Relaxed crystal structures

Rb4CdO3 (C2/m), relaxed in r2SCAN:
{"group": "C2/m", "cell": {"a": 7.822, "b": 13.201, "c": 8.118, "beta": 112.01}, "sites": [["Rb", "8j", 0.0934, 0.337, 0.8553], ["Rb", "8j", 0.6776, 0.3656, 0.424], ["Cd", "4i", 0.1222, 0, 0.8805], ["O", "4i", 0.1923, 0, 0.1775], ["O", "8j", 0.1935, 0.1428, 0.7721]]}

Rb4CdO3 (R3c), relaxed in r2SCAN:
{"group": "R3c", "cell": {"a": 7.534, "c": 25.147}, "sites": [["Rb", "18b", 0.2557, 0.3071, 0.992], ["Rb", "6a", 0, 0, 0.2307], ["Cd", "6a", 0, 0, 0.1014], ["O", "18b", 0.4057, 0.0373, -0.0563]]}

Rb4CdO3 (Cc), relaxed in r2SCAN:
{"group": "Cc", "cell": {"a": 13.336, "b": 6.738, "c": 9.845, "beta": 115}, "sites": [["Rb", "4a", 0.015, 0.7924, 0.25], ["Rb", "4a", 0.7377, 0.3522, 0.7051], ["Rb", "4a", 0.8324, 0.826, 0.8647], ["Rb", "4a", 0.1443, 0.7256, -0.0251], ["Cd", "4a", -0.0217, 0.3333, 0.0782], ["O", "4a", 0.0158, 0.046, 0.0249], ["O", "4a", 0.1321, 0.491, 0.2101], ["O", "4a", 0.8305, 0.4884, 0.0272]]}

Cs4CdO3 (C2/c), relaxed in r2SCAN:
{"group": "C2/c", "cell": {"a": 12.913, "b": 7.367, "c": 11.136, "beta": 121.22}, "sites": [["Cs", "8f", 0.0883, 0.1714, 0.4533], ["Cs", "8f", 0.2368, 0.3483, 0.1436], ["Cd", "4e", 0, 0.5977, 0.25], ["O", "4e", 0, 0.8883, 0.25], ["O", "8f", 0.1719, 0.4693, 0.3524]]}

Rb4CdO3 (C2/c), relaxed in r2SCAN:
{"group": "C2/c", "cell": {"a": 12.033, "b": 7.269, "c": 9.989, "beta": 116.02}, "sites": [["Rb", "8f", 0.0909, 0.1673, 0.4607], ["Rb", "8f", 0.2393, 0.3471, 0.1457], ["Cd", "4e", 0, 0.5971, 0.25], ["O", "4e", 0, 0.8928, 0.25], ["O", "8f", 0.1757, 0.4739, 0.3653]]}

Cs10Cd2O7 (P-1), relaxed in PBE:
{"group": "P-1", "cell": {"a": 7.607, "b": 7.456, "c": 12, "alpha": 89.5, "beta": 86.86, "gamma": 119.1}, "sites": [["Cs", "2i", 0.2052, 0.421, 0.9706], ["Cs", "2i", 0.7088, 0.0077, 0.857], ["Cs", "2i", 0.1556, 0.9197, 0.7854], ["Cs", "2i", 0.3337, 0.506, 0.6221], ["Cs", "2i", 0.7688, 0.0512, 0.5327], ["Cd", "2i", 0.7478, 0.4638, 0.7057], ["O", "2i", 0.7541, 0.7582, 0.6917], ["O", "2i", 0.9686, 0.4524, 0.8053], ["O", "2i", 0.5146, 0.2278, 0.6165], ["O", "1a", 0, 0, 0]]}

Cs10Cd2O7 (P-1), relaxed in r2SCAN:
{"group": "P-1", "cell": {"a": 7.533, "b": 7.39, "c": 11.813, "alpha": 88.86, "beta": 87.09, "gamma": 121.06}, "sites": [["Cs", "2i", 0.2112, 0.4331, 0.9807], ["Cs", "2i", 0.727, 0.0101, 0.842], ["Cs", "2i", 0.1907, 0.9445, 0.7933], ["Cs", "2i", 0.3474, 0.5154, 0.6234], ["Cs", "2i", 0.7893, 0.0695, 0.5173], ["Cd", "2i", 0.7779, 0.4808, 0.6988], ["O", "2i", 0.8051, 0.7833, 0.6752], ["O", "2i", 0.993, 0.4691, 0.8044], ["O", "2i", 0.5329, 0.2388, 0.6145], ["O", "1a", 0, 0, 0]]}

Rb10Cd2O7 (P-1), relaxed in r2SCAN:
{"group": "P-1", "cell": {"a": 6.963, "b": 7.336, "c": 11.327, "alpha": 90.17, "beta": 80.15, "gamma": 120.92}, "sites": [["Rb", "2i", 0.2148, 0.4281, 0.9662], ["Rb", "2i", 0.7355, 0.0184, 0.8511], ["Rb", "2i", 0.1798, 0.9233, 0.7855], ["Rb", "2i", 0.3357, 0.5131, 0.6222], ["Rb", "2i", 0.7854, 0.0566, 0.518], ["Cd", "2i", 0.758, 0.4725, 0.7039], ["O", "2i", 0.7856, 0.7766, 0.6789], ["O", "2i", -0.0287, 0.4631, 0.8143], ["O", "2i", 0.5278, 0.2399, 0.6081], ["O", "1a", 0, 0, 0]]}

Cs4Rb6Cd2O7 (P-1), relaxed in r2SCAN:
{"group": "P-1", "cell": {"a": 7.304, "b": 7.367, "c": 11.533, "alpha": 88.81, "beta": 84.67, "gamma": 121.29}, "sites": [["Rb", "2i", 0.2016, 0.426, 0.9794], ["Rb", "2i", 0.746, 0.0249, 0.8445], ["Rb", "2i", 0.174, 0.9319, 0.7938], ["Cs", "2i", 0.3351, 0.5107, 0.6278], ["Cs", "2i", 0.7889, 0.0694, 0.5163], ["Cd", "2i", 0.763, 0.4761, 0.7095], ["O", "2i", 0.7886, 0.7782, 0.682], ["O", "2i", 0.9848, 0.4742, 0.8156], ["O", "2i", 0.5208, 0.2276, 0.6258], ["O", "1a", 0, 0, 0]]}

K10Cd2O7 (P-1), relaxed in r2SCAN:
{"group": "P-1", "cell": {"a": 6.616, "b": 7.141, "c": 10.889, "alpha": 89.44, "beta": 73.98, "gamma": 122.08}, "sites": [["K", "2i", 0.2278, 0.4381, 0.944], ["K", "2i", 0.721, -0.0008, 0.8753], ["K", "2i", 0.1522, 0.8974, 0.7826], ["K", "2i", 0.3182, 0.4967, 0.6284], ["K", "2i", 0.7786, 0.046, 0.523], ["Cd", "2i", 0.7258, 0.4464, 0.7113], ["O", "2i", 0.7366, 0.7561, 0.6992], ["O", "2i", 0.9248, 0.4365, 0.8301], ["O", "2i", 0.5255, 0.239, 0.5953], ["O", "1a", 0, 0, 0]]}
